Relaxed structures: amorphous SiO2/HfO2 with an oxide layer of 75% Na and 25% Be

Each slab has the added oxide between SiO2 below and HfO2 above. Learned potentials melted, quenched and relaxed it. DFT then relaxed only its middle, for up to 12 steps.

A slab (Be2Hf24Na6O101Si24), relaxed in r2SCAN:
157
Lattice="10.5 0 0 0 10.5 0 0 0 28" pbc="T T F"
O 1.272 0.677 5.442
O 3.287 2.171 5.409
O 3.533 9.895 5.353
O 3.229 7.18 5.702
O 9.991 2.781 5.796
O 2.45 4.68 5.92
Si 2.821 0.724 5.956
O 9.232 0.253 6.145
O 5.011 3.895 6.097
Si 0.002 1.269 6.203
O 7.404 2.807 6.252
Si 3.462 3.5 6.316
Si 3.416 8.642 6.384
Si 2.376 6.126 6.614
Si 8.826 3.444 6.724
O 8.62 5.064 6.823
O 0.836 6.633 6.776
Si 6.089 3.212 7.1
O 1.993 8.897 7.179
O 4.726 8.61 7.317
O 7.237 9.408 7.271
Si 8.752 9.887 7.445
O 6.768 6.92 7.516
O 3.221 0.674 7.562
O 9.786 8.64 7.617
Si 0.744 7.982 7.706
O 0.48 1.343 7.763
O 5.498 1.942 7.922
O 3.233 3.182 7.915
Si 7.53 5.58 7.939
Si 6.188 8.374 7.934
O 3.021 6.167 8.129
O 6.457 4.384 8.151
O 9.069 2.975 8.266
Si 3.953 1.817 8.464
O 8.807 0.345 8.764
Si 9.789 1.639 8.823
O 1.195 7.506 9.26
O 8.064 6.023 9.443
O 6.075 8.866 9.449
Si 2.705 6.741 9.612
O 3.905 1.436 10
O 3.855 7.697 10.101
Na 6.465 0.965 10.219
O 10.357 1.84 10.285
Na 10.213 6.245 10.427
O 2.49 5.507 10.673
Si 5.221 8.518 10.84
O 6.243 3.109 10.951
Si 7.471 6.487 10.965
O 5.959 6.997 11.223
Be 3.614 0.53 11.275
Na 4.123 3.344 11.308
O 8.461 7.786 11.288
O 4.174 9.625 11.484
O 9.004 10.458 11.558
Si 9.664 1.449 11.71
O 7.833 5.142 11.801
O 6.492 9.498 11.758
O 8.529 2.515 12.031
Si 7.275 3.582 12.032
Si 8.037 9.213 12.065
Si 2.183 5.288 12.34
O 0.717 5.944 12.4
O 3 1.234 12.494
O 2.154 3.663 12.613
O 0.369 1.493 12.769
Na 1.694 8.196 12.877
Si 1.861 2.123 13.225
O 3.327 6.065 13.177
Be 10 5.576 13.294
O 6.646 3.503 13.532
O 9.208 6.744 13.749
O 8.328 9.185 13.653
O 9.7 4.191 13.888
Na 4.566 10.228 13.986
Si 9.247 8.105 14.518
O 0.199 8.854 14.575
O 2.997 8.549 14.675
Na 9.739 0.877 14.813
O 1.789 1.957 14.805
Hf 4.369 7.054 14.765
Si 6.147 3.815 15.024
O 5.778 8.37 15.098
O 5.797 5.401 15.182
Si 10.147 4.41 15.394
O 1.022 5.277 15.361
O 5.25 2.582 15.579
O 8.544 7.934 15.967
Hf 1.597 9.161 16.027
O 7.316 3.644 16.216
O 10.284 3.029 16.284
O 8.098 0.443 16.42
O 9.189 5.231 16.447
O 3.641 6.643 16.546
O 2.81 0.254 16.693
Hf 7.062 9.062 16.67
O 0.279 0.099 16.777
Hf 1.554 1.948 16.915
O 2.628 3.724 16.931
Hf 6.664 1.808 16.995
Hf 7.286 5.693 17.017
O 5.614 10.491 16.965
Hf 1.711 5.782 17.148
O 1.239 7.711 17.2
O 6.343 7.433 17.647
O 5.494 5.045 17.925
Hf 4.085 0.26 18.232
Hf 9.346 0.383 18.192
Hf 4.083 3.671 18.29
Hf 9.58 3.793 18.264
Hf 4.51 6.985 18.345
O 5.329 2.048 18.422
O 0.172 2.008 18.499
O 0.515 5.018 18.471
O 8.06 9.332 18.538
O 8.075 1.999 18.565
O 3.616 8.829 18.578
O 2.836 1.871 18.701
O 8.043 5.156 18.73
O 3.096 5.51 18.785
O 4.099 0.171 20.376
O 9.35 0.161 20.39
O 4.1 3.668 20.377
O 9.352 3.663 20.393
O 4.101 7.17 20.373
O 9.352 7.165 20.393
O 1.572 0.165 20.571
O 6.824 0.174 20.583
O 1.574 3.668 20.575
O 6.826 3.671 20.581
O 1.571 7.168 20.57
O 6.828 7.173 20.582
Hf 2.691 1.917 20.857
Hf 7.942 1.921 20.877
Hf 2.69 5.42 20.857
Hf 7.943 5.421 20.877
Hf 2.69 8.918 20.855
Hf 7.942 8.924 20.876
Hf 0.11 0.164 21.97
Hf 5.351 0.173 21.965
Hf 0.111 3.665 21.972
Hf 5.352 3.672 21.964
Hf 0.11 7.166 21.972
Hf 5.352 7.173 21.962
O 4.061 1.924 22.333
O 9.32 1.915 22.346
O 4.059 5.425 22.331
O 4.06 8.922 22.329
O 9.315 8.921 22.349
O 1.262 1.914 22.389
O 6.503 1.924 22.399
O 1.258 5.419 22.389
O 6.5 5.423 22.394
O 9.315 5.413 22.35
O 1.259 8.913 22.389
O 6.5 8.924 22.395

A slab (Be2Hf24Na6O101Si24), relaxed in r2SCAN:
157
Lattice="10.5 0 0 0 10.5 0 0 0 28" pbc="T T F"
O 6.418 1.572 5.362
O 6.151 4.342 5.388
O 4.098 6.416 5.363
O 1.29 6.825 5.407
O 8.534 3.008 5.535
O 9.166 7.465 5.508
O 7.341 9.453 5.669
O 0.769 2.7 5.934
Si 6.956 3.012 5.931
O 6.619 6.899 5.939
O 4.811 10.078 5.927
O 10.021 4.987 5.997
Si 5.498 5.743 5.995
Si 6.309 0.128 6.121
Si 10.364 6.546 6.137
Si 2.75 7.057 6.102
Si 7.791 7.989 6.222
Si 9.867 3.431 6.342
O 2.774 8.665 6.333
O 2.642 0.963 6.392
Si 3.431 10.082 6.756
Si 2.055 2.389 6.89
O 3.116 3.634 6.911
O 5.06 5.32 7.502
O 2.64 6.227 7.496
O 6.863 2.955 7.565
O 6.517 0.387 7.706
O 10.346 6.828 7.748
O 8.091 8.083 7.83
O 9.66 3.035 7.917
Si 3.524 4.917 7.855
O 1.585 2.335 8.448
O 3.594 10.123 8.362
Si 6.589 1.735 8.592
Si 9.029 7.041 8.669
O 8.13 5.674 8.842
Si 0.247 2.934 9.124
O 5.063 1.664 9.244
O 3.471 4.879 9.466
Si 4.212 0.34 9.666
O 0.48 4.417 9.738
O 7.61 1.587 9.829
O 9.509 7.652 10.081
O 10.153 1.892 10.233
O 6.162 4.385 10.346
Si 7.61 5.055 10.262
O 5.188 9.787 10.506
O 2.898 0.579 10.604
O 3.944 7.477 10.585
Si 3.452 5.922 10.725
O 8.58 3.859 10.794
Si 8.679 2.261 10.863
O 1.927 6.07 11.179
Si 0.757 4.977 11.251
O 7.674 6.288 11.303
Si 4.633 8.612 11.546
Na 9.726 10.027 11.51
Si 9.081 7.079 11.577
Si 5.533 4.018 11.851
O 4.322 5.187 11.881
O 5.256 2.491 12.022
O 10.066 5.813 11.967
O 1.17 3.656 12.055
Si 2.589 0.215 12.152
Na 6.389 0.632 12.248
O 8.525 1.623 12.319
O 1.216 9.931 12.517
O 5.632 7.915 12.559
O 8.966 8.224 12.611
O 3.733 9.603 12.561
O 2.599 1.601 12.969
O 6.348 4.634 13.144
Si 1.802 2.977 13.392
Hf 5.355 6.287 13.832
O 2.911 3.918 14.046
Na 4.495 2.317 14.061
Na 8.444 5.515 14.085
Si 0.73 9.654 14.12
O 3.48 6.578 14.2
O 9.806 10.397 14.154
O 0.538 2.654 14.336
Na 8.017 8.943 14.444
Hf 8.873 1.698 14.453
O 0.839 8.071 14.476
Be 2.717 5.325 14.684
O 7.161 0.707 14.911
Na 3.442 8.746 14.857
O 6.667 7.221 15.015
O 8.824 3.58 15.091
O 1.79 10.417 15.105
O 1.521 5.354 15.667
O 5.086 5.358 15.887
O 4.888 2.025 16.14
Hf 0.156 3.803 16.115
Hf 0.847 7.257 16.312
O 9.682 1.571 16.404
O 9.752 5.821 16.422
O 5.161 9.194 16.568
Hf 6.124 0.543 16.694
O 10.382 9.106 16.686
Hf 1.095 0.63 16.893
Hf 5.609 3.713 16.95
Hf 6.045 6.947 16.931
O 1.48 2.565 16.97
O 2.543 7.908 17.064
O 7.087 2.399 17.388
O 6.95 5.198 17.649
O 7.819 7.58 17.683
O 7.754 10.486 17.836
O 2.477 0.066 18.104
Hf 3.781 9.063 18.127
Hf 8.79 1.846 18.175
O 9.674 3.776 18.212
Hf 8.82 5.721 18.157
Hf 9.128 9.035 18.187
O 4.977 0.509 18.593
O 4.715 3.384 18.618
O 10.235 7.234 18.628
O 5.006 7.418 18.601
O 10.227 0.347 18.662
Be 4.199 1.898 18.803
O 3.746 2.009 20.287
O 8.996 2.009 20.29
O 3.746 5.511 20.287
O 8.996 5.51 20.29
O 3.747 9.009 20.287
O 8.996 9.007 20.289
O 1.023 2.006 20.489
O 6.275 2.008 20.485
O 1.024 5.506 20.488
O 6.275 5.507 20.484
O 1.024 9.007 20.486
O 6.274 9.009 20.484
Hf 5.163 0.259 20.771
Hf 10.413 0.254 20.774
Hf 5.163 3.759 20.77
Hf 10.412 3.755 20.775
Hf 5.162 7.258 20.77
Hf 10.412 7.255 20.775
Hf 2.499 2.006 21.874
Hf 7.748 2.007 21.875
Hf 2.499 5.505 21.874
Hf 7.749 5.507 21.875
Hf 2.501 9.005 21.873
Hf 7.748 9.007 21.874
O 3.796 0.258 22.244
O 9.045 0.256 22.247
O 3.795 3.758 22.243
O 9.044 3.759 22.248
O 3.796 7.258 22.246
O 9.045 7.258 22.249
O 1.354 0.255 22.3
O 6.603 0.258 22.297
O 1.354 3.756 22.302
O 6.603 3.759 22.298
O 1.356 7.256 22.299
O 6.604 7.258 22.296

A slab (Be2Hf24Na6O101Si24), relaxed in r2SCAN:
157
Lattice="10.5 0 0 0 10.5 0 0 0 28" pbc="T T F"
O 2.559 4.74 5.215
O 4.433 6.752 5.229
O 5.259 4.156 5.285
O 10.474 4.151 5.552
Si 4.066 5.213 5.663
O 2.59 8.597 5.662
O 5.133 9.379 5.725
O 5.955 1.586 5.77
O 10.284 9.016 5.94
O 7.864 3.404 5.963
Si 6.244 3.152 6.149
Si 4.122 8.143 6.068
Si 1.242 4.993 6.167
O 0.971 6.608 6.198
O 7.634 10.082 6.226
Si 6.064 0.06 6.383
Si 1.165 8.214 6.369
Si 9.262 3.897 6.627
Si 8.955 9.348 6.865
O 3.843 5.244 7.262
O 9.126 5.378 7.269
O 8.441 7.936 7.439
O 5.896 3.523 7.695
O 1.379 4.453 7.718
O 4.256 7.725 7.666
O 9.848 2.943 7.841
O 5.434 0.229 7.883
O 1.408 8.662 7.902
O 6.817 6.023 8.043
Si 8.358 6.497 8.119
O 9.446 10.3 8.079
Si 3.867 6.323 8.456
Si 0.545 3.571 8.816
Si 6.134 4.733 8.756
Si 0.479 9.782 8.786
O 1.235 0.68 8.99
Si 4.674 0.051 9.353
O 3.779 1.459 9.426
O 2.645 6.844 9.401
O 3.428 9.449 9.438
O 4.853 5.446 9.465
O 8.752 6.435 9.697
O 1.684 2.98 9.774
O 7.315 4.197 9.77
O 10.15 4.335 9.934
Si 2.271 1.481 9.975
Si 2.434 8.343 10.085
O 0.826 8.893 10.151
Si 8.693 4.923 10.363
O 5.611 10.431 10.601
Na 6.247 2.009 11.062
O 2.231 1.163 11.557
O 2.857 8.223 11.635
Na 1.389 4.397 11.899
O 8.644 4.821 11.941
O 8.236 2.12 12.017
O 10.29 0.419 12.105
O 3.255 5.598 12.227
Na 9.926 8.71 12.578
Na 4.761 9.735 12.618
Be 8.938 0.932 12.708
O 6.366 3.815 12.658
Si 1.07 1.114 12.752
Si 7.963 3.518 12.776
Si 2.914 7.065 12.809
O 0.699 2.643 13.197
Hf 5.103 5.257 13.34
O 1.465 7.254 13.545
O 4.286 7.35 13.626
O 8.506 0.121 13.921
O 1.677 0.294 14.004
O 8.844 3.471 14.128
O 0.481 4.994 14.138
O 6.576 6.226 14.137
O 9.456 7.244 14.363
Si 10.443 3.478 14.453
Si 0.408 6.542 14.633
O 6.033 1.693 14.729
O 4.167 4.55 14.794
O 3.846 9.628 14.862
Si 2.735 0.224 15.279
Hf 7.423 0.342 15.528
O 3.491 1.631 15.491
O 6.797 8.729 15.47
Hf 7.827 6.757 15.611
Hf 4.819 8.021 15.62
O 0.458 2.926 15.826
Na 10.459 9.271 15.802
Si 5.033 1.91 15.979
O 0.734 6.894 16.144
O 3.297 6.834 16.298
O 8.601 5.104 16.357
O 8.187 1.931 16.477
O 1.881 10.303 16.573
Hf 3.966 4.942 16.74
O 5.83 6.308 16.698
O 5.627 0.647 16.855
O 4.929 3.175 16.99
Be 0.712 3.653 17.15
O 8.779 10.133 17.163
O 2.038 4.527 17.35
O 8.614 7.304 17.516
O 4.966 8.677 17.527
Hf 1.736 6.796 17.919
Hf 8.978 1.608 18.171
O 9.969 3.434 18.164
Hf 8.956 5.293 18.288
O 0.395 8.5 18.33
Hf 5.636 7.008 18.587
Hf 1.885 9.926 18.584
Hf 5.566 10.232 18.621
O 2.84 8.245 18.657
Hf 8.929 8.886 18.678
O 3.94 5.839 18.809
O 0.114 0.587 19.028
O 0.186 5.977 19.029
O 3.689 0.513 19.06
O 7.284 0.853 19.093
Na 3.143 3.219 19.137
O 7.161 5.776 19.11
O 6.906 8.618 19.066
O 1.937 4.541 20.726
O 5.438 4.541 20.727
O 8.939 4.541 20.725
O 1.938 9.79 20.728
O 5.437 9.79 20.728
O 8.94 9.79 20.728
O 1.938 1.815 20.92
O 5.438 1.816 20.922
O 8.936 1.816 20.92
O 1.937 7.067 20.918
O 5.438 7.067 20.921
O 8.938 7.066 20.92
Hf 0.186 0.701 21.21
Hf 3.687 0.701 21.211
Hf 7.187 0.701 21.211
Hf 0.187 5.951 21.208
Hf 3.687 5.952 21.208
Hf 7.187 5.952 21.209
Hf 1.938 3.287 22.309
Hf 5.438 3.288 22.309
Hf 8.938 3.288 22.309
Hf 1.938 8.537 22.31
Hf 5.439 8.537 22.311
Hf 8.939 8.537 22.311
O 0.187 2.14 22.732
O 3.688 2.14 22.735
O 7.187 2.139 22.738
O 0.187 4.581 22.683
O 3.687 4.581 22.683
O 7.189 4.581 22.682
O 0.188 7.389 22.734
O 3.687 7.389 22.735
O 7.188 7.389 22.736
O 0.189 9.831 22.685
O 3.688 9.831 22.686
O 7.188 9.83 22.685

A slab (Be2Hf24Na6O101Si24), relaxed in r2SCAN:
157
Lattice="10.5 0 0 0 10.5 0 0 0 28" pbc="T T F"
O 8.712 0.802 5.289
O 0.924 1.578 5.404
O 3.072 6.178 5.445
O 3.571 0.845 5.456
O 9.361 3.34 5.531
O 2.744 3.464 5.545
O 8.337 8.736 5.73
O 6.132 10.405 5.687
Si 9.87 1.815 5.869
O 0.664 5.128 5.852
O 8.807 6.131 5.94
O 4.128 8.732 5.915
Si 2.43 1.911 5.973
Si 7.721 10.218 6.032
Si 2.249 4.91 6.093
Si 4.583 10.281 6.214
Si 9.651 4.77 6.275
Si 3.612 7.319 6.501
Si 8.448 7.494 6.771
O 4.711 6.505 7.379
O 9.931 1.533 7.472
O 7.008 7.413 7.465
O 2.352 7.602 7.511
O 2.51 1.845 7.6
O 7.852 10.403 7.645
O 2.392 4.998 7.718
O 4.439 0.126 7.817
O 9.295 4.494 7.847
O 9.434 7.773 8.049
O 7.606 2.42 8.141
O 6.715 4.896 8.229
Si 6.062 6.389 8.24
Si 8.604 1.15 8.326
Si 2.115 6.365 8.55
Si 3.667 1.329 8.618
Si 7.96 3.932 8.6
O 4.771 2.489 8.995
O 0.637 6.31 9.181
Si 10.254 7.643 9.395
O 5.732 6.896 9.746
O 9.029 0.872 9.83
O 3.115 6.473 9.829
O 0.71 8.92 9.824
O 2.879 0.899 9.962
O 8.565 3.897 10.123
Na 0.249 2.676 10.273
Si 5.029 3.076 10.488
O 4.849 4.65 10.506
Si 4.507 6.22 10.648
O 6.516 2.584 10.818
O 9.454 7.713 10.842
Si 8.583 0.489 11.4
Si 0.094 8.875 11.36
Si 7.82 3.27 11.463
Si 2.986 1.27 11.583
O 4.089 2.471 11.618
O 7.318 10.115 11.639
Na 5.197 9.51 11.889
O 9.941 10.22 11.903
O 1.603 2.099 12.009
O 8.688 2.015 12.058
O 4.555 6.732 12.146
Na 7.624 7.882 12.399
O 1.074 8.252 12.429
O 3.381 0.071 12.488
O 7.524 4.427 12.469
Si 1.399 2.275 13.657
Be 6.667 4.45 13.711
O 0.3 3.51 13.858
O 0.546 6.169 13.857
Si 1.201 7.655 13.929
O 5.459 8.72 14.016
O 0.917 0.836 14.16
O 2.841 2.623 14.322
O 6.457 5.907 14.269
Hf 4.674 7.079 14.266
O 2.736 7.603 14.303
O 6.122 3.219 14.421
Si 10.441 4.902 14.641
O 8.395 7.748 14.632
Na 3.518 9.88 14.6
O 8.819 5.086 14.794
O 0.421 8.604 15.005
Na 8.46 2.645 15.132
Si 7.785 6.349 15.171
Hf 4.591 2.399 15.261
Na 6.977 9.509 15.381
Be 9.441 8.337 15.704
Hf 0.592 0.023 15.952
O 5.273 0.683 16.08
O 0.536 4.829 16.142
O 10.461 1.897 16.285
O 4.518 7.058 16.326
O 9.097 9.891 16.293
O 2.547 0.007 16.639
O 7.264 6.495 16.665
O 4.247 3.459 16.801
O 9.662 7.277 16.901
O 8.663 3.672 17.235
Hf 0.643 6.228 17.658
Hf 0.068 3.102 17.753
O 2.102 7.49 17.862
Hf 5.521 0.195 18
O 6.979 9.325 17.976
Hf 3.977 7.16 18.143
O 0.416 10.277 18.079
O 6.986 1.48 18.334
O 1.569 4.51 18.303
Hf 8.77 10.398 18.319
Hf 8.149 6.915 18.42
O 1.757 2.043 18.503
Hf 3.273 3.512 18.522
Hf 2.258 0.136 18.586
Hf 7.531 3.447 18.731
O 4.24 9.123 18.832
O 6.99 5.31 18.947
O 4.25 1.607 18.973
O 9.458 1.907 19.03
O 4.174 5.306 18.985
O 9.706 5.588 18.953
O 9.259 8.656 19.1
O 8.278 0.056 20.649
O 3.026 3.549 20.642
O 8.281 3.567 20.641
O 3.032 7.038 20.647
O 8.284 7.067 20.64
O 3.026 0.061 20.651
O 5.55 0.059 20.845
O 0.303 3.56 20.843
O 5.555 3.558 20.829
O 0.311 7.061 20.84
O 5.557 7.054 20.831
O 0.304 0.057 20.855
Hf 4.434 1.81 21.131
Hf 9.692 1.81 21.133
Hf 4.435 5.304 21.125
Hf 9.691 5.313 21.127
Hf 4.443 8.804 21.129
Hf 9.691 8.808 21.138
Hf 1.776 0.056 22.239
Hf 7.022 0.06 22.229
Hf 1.775 3.556 22.23
Hf 7.019 3.562 22.221
Hf 1.774 7.052 22.232
Hf 7.025 7.058 22.221
O 3.065 1.809 22.607
O 8.311 1.816 22.595
O 3.065 5.296 22.601
O 8.312 5.317 22.592
O 3.067 8.8 22.595
O 8.315 8.809 22.605
O 0.624 1.811 22.664
O 5.872 1.815 22.654
O 0.622 5.31 22.659
O 5.87 5.309 22.651
O 0.626 8.802 22.669
O 5.876 8.806 22.653

A slab (Be2Hf24Na6O101Si24), relaxed in r2SCAN:
157
Lattice="10.5 0 0 0 10.5 0 0 0 28" pbc="T T F"
O 4.519 5.859 5.099
O 6.736 7.377 5.238
O 4.384 8.617 5.201
O 4.951 3.143 5.434
O 5.227 0.574 5.636
O 8.844 5.83 5.577
Si 5.155 7.275 5.622
O 8.979 3.137 5.776
O 2.621 10.382 5.888
O 0.638 4.596 6.033
Si 4.517 4.554 6.09
Si 4.161 9.939 6.108
Si 8.043 7.101 6.173
O 9.036 8.365 6.235
O 8.569 0.456 6.282
O 1.422 2.11 6.343
Si 9.541 4.578 6.292
Si 5.426 1.963 6.451
Si 8.461 1.982 6.797
O 3.075 4.313 6.784
Si 1.598 0.597 6.924
Si 1.624 3.633 6.898
O 6.899 2.22 7.017
Si 9.264 9.726 7.072
O 0.322 10.137 7.116
O 5.689 4.797 7.197
O 5.017 7.252 7.249
O 7.51 6.721 7.671
O 4.37 9.854 7.747
O 4.508 1.939 7.805
O 9.303 4.631 7.926
Si 6.006 6.187 7.97
O 9.339 2.092 8.179
O 2.257 0.732 8.402
O 1.1 3.578 8.451
O 8.564 9.489 8.539
Si 3.866 0.668 8.588
Si 10.008 3.449 8.811
O 5.979 6.041 9.554
Si 8.247 9.52 10.149
O 4.029 0.734 10.194
O 9.87 3.442 10.409
O 1.832 2.338 10.64
O 7.519 8.049 10.634
O 7.364 0.195 10.704
Na 7.396 2.427 10.754
Si 6.544 6.735 10.921
O 9.774 9.539 10.875
Si 2.842 1.228 11.233
Si 0.505 2.813 11.464
O 1.868 10.454 11.582
O 7.396 5.63 11.75
O 5.168 7.034 11.714
Si 0.252 10.388 11.891
O 10.252 1.44 11.952
O 3.673 1.899 12.444
Na 5.847 0.129 12.497
O 9.854 5.978 12.469
O 0.995 3.825 12.561
O 2.659 6.44 12.608
Na 8.934 8.102 12.575
O 6.122 2.568 12.81
O 4.467 4.599 12.76
Si 4.239 6.241 12.829
Si 8.415 5.555 13.066
Si 4.606 3.039 13.213
O 0.065 9.622 13.29
Hf 1.091 5.574 13.499
O 8.32 3.971 13.588
Be 7.323 2.774 13.689
O 7.931 6.581 14.186
O 4.761 6.924 14.18
O 0.357 7.338 14.584
O 6.03 0.315 14.775
O 8.07 2.057 14.803
O 0.105 2.33 14.79
O 4.274 2.88 14.788
Si 10.43 8.883 14.754
O 10.126 4.8 14.934
O 8.793 9.046 15.031
Si 9.333 3.307 15.066
O 2.098 5.225 15.341
Be 8.027 7.565 15.478
Si 5.094 7.205 15.745
O 2.901 0.399 15.762
O 0.864 9.592 15.813
Hf 7.843 0.322 15.88
Hf 4.717 1.115 16.014
Hf 0.922 1.148 16.149
O 6.584 7.748 16.06
O 4.129 8.36 16.323
Na 7.182 5.286 16.424
O 4.94 5.718 16.438
Hf 0.267 6.082 16.402
O 8.814 3.614 16.637
Hf 3.437 4.292 16.585
O 9.514 0.841 16.749
O 9.011 7.046 16.725
O 1.974 2.748 17.052
O 1.572 7.46 17.129
O 4.941 2.847 17.213
O 6.574 0.707 17.335
Hf 2.65 9.267 17.304
O 4.21 0.261 18.012
O 1.439 0.311 18.102
Na 5.633 8.879 18.223
O 2.984 5.147 18.289
O 0.06 5.444 18.282
Hf 8.879 3.662 18.629
O 7.847 5.316 18.721
Hf 5.452 1.716 18.846
Hf 8.839 7.074 18.864
Hf 1.894 1.998 18.955
Hf 1.85 6.663 18.976
O 3.209 8.186 19.072
Na 5.467 5.442 19.161
O 7.176 2.765 19.315
O 0.146 2.882 19.373
O 0.143 7.864 19.419
O 7.326 8.139 19.358
O 3.722 2.66 19.471
O 1.916 1.517 21.046
O 5.408 1.515 21.047
O 8.903 1.515 21.048
O 1.912 6.773 21.021
O 5.405 6.769 21.025
O 8.904 6.77 21.022
O 1.912 4.044 21.231
O 5.408 4.042 21.241
O 8.908 4.041 21.236
O 1.914 9.3 21.219
O 5.417 9.298 21.222
O 8.912 9.299 21.22
Hf 0.161 2.929 21.529
Hf 3.659 2.926 21.533
Hf 7.157 2.928 21.534
Hf 0.163 8.184 21.499
Hf 3.664 8.181 21.501
Hf 7.163 8.18 21.503
Hf 1.915 0.26 22.623
Hf 5.415 0.26 22.626
Hf 8.913 0.259 22.625
Hf 1.911 5.522 22.61
Hf 5.408 5.522 22.617
Hf 8.909 5.521 22.612
O 0.162 1.555 22.998
O 3.661 1.554 23.008
O 7.157 1.556 23.009
O 0.162 4.374 23.046
O 0.159 6.814 22.971
O 3.657 6.813 22.978
O 7.157 6.814 22.98
O 0.164 9.611 23.037
O 3.666 9.61 23.037
O 7.167 9.611 23.043
O 3.656 4.371 23.053
O 7.16 4.374 23.052

A slab (Be2Hf24Na6O101Si24), relaxed in r2SCAN:
157
Lattice="10.5 0 0 0 10.5 0 0 0 28" pbc="T T F"
O 7.79 6.24 5.265
O 4.939 6.402 5.317
O 10.41 6.859 5.255
O 6.233 4.165 5.49
O 9.533 4.225 5.595
O 2.525 7.428 5.64
O 0.733 9.463 5.626
O 2.498 0.951 5.805
Si 6.339 5.727 5.82
Si 9.263 5.832 5.847
O 10.414 1.648 5.911
O 7.831 2.153 5.887
O 5.089 1.95 6.049
Si 0.988 7.881 5.975
Si 1.001 0.464 6.253
Si 9.294 2.764 6.321
Si 6.422 2.822 6.357
Si 3.802 6.824 6.432
Si 3.625 1.691 6.716
O 2.949 3.075 7.203
O 6.349 5.993 7.427
O 4.55 7.909 7.397
O 3.467 5.588 7.465
O 9.305 6.053 7.472
O 0.857 7.606 7.578
O 1.061 4.887 7.814
O 0.977 0.293 7.859
O 3.947 0.714 7.95
O 9.174 3.035 7.944
O 6.599 3.22 7.944
O 7.126 8.416 7.902
Si 2.572 4.368 8.077
Si 5.906 7.375 8.132
Si 0.24 6.236 8.207
O 9.079 9.995 8.59
O 6.504 0.295 8.695
Si 7.905 3.385 8.922
Si 7.565 9.588 8.921
Si 0.012 0.025 9.12
Si 4.995 0.72 9.185
Na 5.369 4.739 9.265
O 3.129 4.238 9.598
O 7.801 4.9 9.628
O 4.839 2.274 9.665
O 5.578 7.142 9.696
O 0.303 6.101 9.845
O 10.253 1.423 9.869
O 2.255 1.891 10.152
O 7.862 2.415 10.165
O 0.683 9.523 10.177
O 4.441 10.175 10.263
Si 3.519 2.842 10.444
O 7.349 8.972 10.425
Si 0.815 2.013 10.915
Si 6.269 7.898 11.002
O 0.55 3.602 11.106
Si 0.349 5.221 11.268
Si 7.807 5.258 11.255
O 7.056 6.649 11.68
Si 7.505 2.449 11.796
O 9.307 5.438 11.807
Si 1.038 9.692 11.777
Si 4.091 9.787 11.819
O 3.884 3.078 11.944
O 2.582 9.177 11.908
O 6.257 1.501 11.953
O 6.989 4.08 11.972
O 5.183 8.522 12.011
O 0.968 0.889 12.111
O 1.313 5.743 12.421
Be 4.931 1.892 12.687
O 8.793 2.233 12.676
O 0.005 9.013 12.739
O 4.125 0.49 12.847
Na 4.59 4.711 13.236
Na 9.272 0.232 13.468
Na 9.896 7.067 13.456
O 5.241 2.743 14.024
Be 1.56 5.502 13.954
Na 2.242 0.944 14.136
Na 9.618 2.955 14.579
O 2.969 5.476 14.647
O 0.242 5.343 14.834
O 0.013 0.853 15.328
Si 5.379 1.984 15.386
O 6.609 0.915 15.512
O 4 1.144 15.743
O 5.57 3.197 16.59
Hf 3.217 5.57 16.566
O 1.637 6.816 16.631
O 8.588 6.395 16.746
O 8.846 3.875 16.808
Hf 10.473 5.419 16.777
O 5.312 6.016 16.802
O 8.76 9.095 16.76
O 1.759 4.163 16.889
O 5.238 8.962 16.864
Hf 10.338 0.014 16.993
O 1.808 9.621 17.039
Hf 6.999 10.211 17.043
Hf 7.069 5.138 17.242
Hf 3.718 10.386 17.28
O 8.444 0.974 17.705
O 5.59 0.765 18.086
O 0.308 1.644 18.129
O 3.233 1.55 18.329
Hf 8.991 2.706 18.429
O 3.418 6.755 18.372
Hf 5.234 7.637 18.421
Hf 8.765 7.796 18.392
Hf 1.696 7.967 18.358
Hf 5.086 2.613 18.483
Hf 1.796 2.952 18.478
O 0.003 6.718 18.459
O 7.011 6.5 18.712
O 7.011 3.709 18.806
O 0.024 4.039 18.922
O 3.602 4.005 18.881
O 7.043 9.068 18.864
O 10.44 9.198 18.886
O 3.585 9.167 18.951
O 1.775 2.757 20.554
O 5.273 2.756 20.554
O 8.774 2.756 20.555
O 1.772 8.007 20.556
O 5.274 8.007 20.558
O 8.774 8.007 20.558
O 5.277 0.031 20.75
O 1.778 5.282 20.747
O 1.775 0.032 20.75
O 8.774 0.03 20.755
O 5.274 5.281 20.751
O 8.775 5.28 20.754
Hf 0.026 4.168 21.038
Hf 3.525 4.167 21.039
Hf 7.023 4.168 21.039
Hf 0.025 9.417 21.042
Hf 3.525 9.419 21.039
Hf 7.024 9.417 21.044
Hf 1.776 1.504 22.137
Hf 5.276 1.502 22.138
Hf 8.775 1.503 22.139
Hf 1.776 6.752 22.138
Hf 5.274 6.752 22.14
Hf 8.776 6.752 22.14
O 0.025 2.794 22.509
O 3.525 2.796 22.511
O 7.021 2.794 22.51
O 0.025 8.042 22.512
O 3.521 8.046 22.509
O 7.024 8.045 22.515
O 0.025 0.355 22.565
O 3.526 0.355 22.564
O 7.024 0.355 22.569
O 0.028 5.603 22.563
O 3.526 5.605 22.567
O 7.023 5.606 22.564
